Relaxed structures: Si0.4375Ge0.5625/Si0.875Ge0.125 on Si0.875Ge0.125(001)

Each layer is strained to the substrate's lattice, and an alloy is one quasirandom cell.

Bulk Si0.4375Ge0.5625, strained in its (001) plane (18 Ge and 14 Si atoms), relaxed in r2SCAN+rVV10:
32
Lattice="7.7202 0 0 0 7.7202 0 0 0 11.2213" pbc="T T T"
Si 7.692 0.014 0.701
Ge 0 3.847 0.674
Ge 3.86 3.877 0.702
Ge 3.89 7.704 0.729
Ge 1.917 3.883 2.138
Ge 5.802 3.881 2.138
Ge 1.896 7.7 2.109
Si 5.823 7.698 2.109
Ge 5.798 1.89 3.535
Si 1.894 5.801 3.532
Si 5.827 5.826 3.507
Ge 1.924 1.922 3.564
Si 3.869 1.916 4.929
Ge 3.867 5.802 4.871
Si 7.714 5.823 4.9
Si 7.712 1.899 4.953
Ge 3.86 0.012 6.341
Ge 3.891 3.845 6.312
Ge 7.69 3.874 6.283
Si 7.719 7.706 6.312
Ge 1.918 3.88 7.724
Si 5.804 3.882 7.722
Si 1.898 7.697 7.697
Si 5.821 7.699 7.697
Ge 1.891 1.89 9.119
Ge 5.829 1.923 9.089
Si 1.92 5.825 9.09
Si 5.8 5.799 9.064
Ge 3.868 1.919 10.515
Si 7.711 1.899 10.542
Ge 3.867 5.803 10.457
Ge 7.713 5.826 10.487

A superlattice of the two layers (32 Ge and 64 Si atoms), relaxed in r2SCAN:
96
Lattice="7.7202 0 0 0 7.7202 0 0 0 33.1955" pbc="T T T"
Si 7.696 0 0.689
Ge 3.861 3.893 0.707
Ge 7.718 3.859 0.669
Ge 3.886 7.687 0.719
Ge 1.915 3.884 2.144
Ge 5.805 3.881 2.143
Ge 1.894 7.699 2.109
Si 5.826 7.697 2.1
Ge 5.799 1.886 3.535
Si 1.892 5.803 3.535
Si 5.829 5.83 3.506
Ge 1.923 1.92 3.566
Si 3.869 1.916 4.931
Ge 3.867 5.803 4.872
Si 7.713 5.825 4.904
Si 7.713 1.897 4.955
Ge 3.86 0.013 6.345
Ge 3.892 3.845 6.316
Ge 7.689 3.874 6.286
Si 7.718 7.707 6.316
Ge 1.918 3.88 7.73
Si 5.804 3.882 7.728
Si 1.897 7.697 7.702
Si 5.822 7.699 7.702
Ge 1.89 1.888 9.128
Ge 5.83 1.923 9.096
Si 1.919 5.826 9.097
Si 5.8 5.799 9.07
Ge 3.869 1.917 10.524
Ge 3.867 5.806 10.464
Ge 7.711 5.827 10.496
Si 7.709 1.897 10.553
Si 7.689 0.013 11.939
Ge 0 3.848 11.907
Ge 3.859 3.878 11.929
Ge 3.891 7.704 11.966
Ge 1.895 7.7 13.347
Ge 1.92 3.884 13.371
Ge 5.799 3.882 13.37
Si 5.823 7.698 13.356
Ge 1.929 1.926 14.801
Ge 5.793 1.899 14.778
Si 1.896 5.799 14.77
Si 5.825 5.818 14.751
Ge 3.865 5.802 16.127
Si 7.716 5.798 16.14
Si 3.867 1.92 16.183
Si 7.715 1.925 16.188
Si 3.862 0.013 17.541
Si 3.869 3.849 17.52
Si 7.711 3.873 17.506
Si 7.719 7.709 17.519
Si 1.926 3.869 18.851
Si 5.795 3.868 18.875
Si 1.925 7.712 18.875
Si 5.796 7.714 18.883
Si 1.905 1.939 20.197
Si 5.816 1.932 20.218
Si 1.93 5.781 20.231
Si 5.791 5.789 20.245
Si 0.011 1.935 21.585
Ge 3.851 1.934 21.584
Si 0.005 5.785 21.589
Si 3.855 5.785 21.597
Si 0.031 7.718 22.928
Si 0.006 3.861 22.951
Si 3.855 3.879 22.977
Si 3.83 7.7 22.955
Ge 5.797 0.018 24.303
Si 5.798 3.843 24.305
Si 1.923 3.866 24.326
Si 1.923 7.714 24.326
Si 1.907 1.931 25.667
Si 5.814 1.955 25.689
Si 1.927 5.789 25.695
Ge 5.793 5.763 25.719
Si 0.006 1.936 27.053
Ge 3.855 1.936 27.057
Si 0.03 5.785 27.078
Si 3.829 5.784 27.082
Si 0.004 0.001 28.41
Si 0.011 3.859 28.422
Si 3.856 7.701 28.437
Si 3.849 3.879 28.454
Si 1.919 3.862 29.804
Si 5.801 3.867 29.776
Si 1.922 7.718 29.778
Si 5.797 7.713 29.768
Si 1.903 1.918 31.133
Si 5.816 1.926 31.11
Si 1.92 5.801 31.149
Si 5.8 5.794 31.135
Ge 3.866 1.925 32.489
Si 7.712 1.9 32.498
Si 3.865 5.795 32.477
Si 7.715 5.818 32.502
